Relaxed surfaces of MgZn3Se4 (P-43m)

Miller indices refer to the conventional cell with roughly a = 5.8 Å. A slab's termination, or an adsorbate's site, needn't be the most stable one. Unless it was free, the lattice is the bulk crystal's, which may come from another functional.

A (110) slab (3 Mg, 12 Se and 9 Zn atoms), relaxed in r2SCAN+rVV10 with the first 8 atoms held:
24
Lattice="5.7137 0 0 0 8.0803 0 0 0 24.4713" pbc="T T F"
Se 1.464 4.04 11.2
Se 1.464 0 11.302
Zn 2.857 2.02 11.251
Zn 2.857 6.06 11.251
Zn 0 0 13.271
Se 4.249 1.969 13.271
Mg 0 4.04 13.271
Se 4.249 6.111 13.271
Se 1.482 0 7.007
Se 1.322 4.04 7.081
Zn 2.487 2.049 7.697
Zn 2.487 6.031 7.697
Mg 0.064 0 9.125
Zn 0.054 4.04 9.155
Se 4.297 2.071 9.265
Se 4.297 6.009 9.265
Se 1.49 0 15.233
Se 1.473 4.04 15.341
Zn 2.902 2.02 15.364
Zn 2.902 6.06 15.364
Zn 5.3 4.04 16.825
Mg 5.363 0 16.928
Se 4.122 2.086 17.463
Se 4.122 5.994 17.463

A (100) slab (3 Mg, 12 Se and 9 Zn atoms), relaxed in r2SCAN+rVV10:
24
Lattice="5.7137 0 0 0 5.7137 0 0 0 31.461" pbc="T T F"
Zn 2.857 0 8.361
Se 4.386 1.639 8.486
Se 1.328 4.074 8.486
Mg 0 0 9.977
Zn 2.857 2.857 10.023
Se 1.467 1.444 11.481
Se 4.247 4.27 11.481
Zn 2.857 0 12.889
Zn 0 2.857 12.857
Se 4.254 1.472 14.266
Se 1.459 4.242 14.266
Mg 0 0 15.73
Zn 2.857 2.857 15.73
Se 1.472 1.459 17.195
Se 4.242 4.254 17.195
Zn 2.857 0 18.604
Zn 0 2.857 18.572
Se 4.27 1.467 19.98
Se 1.444 4.247 19.98
Zn 2.857 2.857 21.438
Mg 0 0 21.484
Se 1.639 1.328 22.975
Se 4.074 4.386 22.975
Zn 0 2.857 23.1

A (110) slab (5 Mg, 20 Se and 15 Zn atoms), relaxed in r2SCAN+rVV10 with the first 16 atoms held:
40
Lattice="5.7137 0 0 0 8.0803 0 0 0 32.5516" pbc="T T F"
Zn 0 0 13.271
Se 4.249 1.969 13.271
Mg 0 4.04 13.271
Se 4.249 6.111 13.271
Se 1.464 0 15.24
Zn 2.857 2.02 15.291
Se 1.464 4.04 15.342
Zn 2.857 6.06 15.291
Mg 0 0 17.311
Se 4.249 2.071 17.311
Zn 0 4.04 17.311
Se 4.249 6.009 17.311
Zn 2.857 2.02 19.331
Se 1.464 4.04 19.281
Zn 2.857 6.06 19.331
Se 1.464 0 19.382
Se 1.471 0 6.988
Se 1.297 4.04 7.081
Zn 2.46 2.051 7.703
Zn 2.46 6.03 7.703
Mg 0.021 0 9.081
Zn 0.024 4.04 9.152
Se 4.267 2.073 9.274
Se 4.267 6.007 9.274
Se 1.455 4.04 11.183
Se 1.421 0 11.257
Zn 2.841 2.007 11.281
Zn 2.841 6.073 11.281
Zn 5.701 0 21.333
Mg 5.702 4.04 21.328
Se 4.224 1.97 21.374
Se 4.224 6.11 21.374
Se 1.461 0 23.311
Se 1.443 4.04 23.416
Zn 2.865 2.019 23.458
Zn 2.865 6.061 23.458
Zn 5.267 4.04 24.895
Mg 5.329 0 24.998
Se 4.096 2.088 25.548
Se 4.096 5.993 25.548
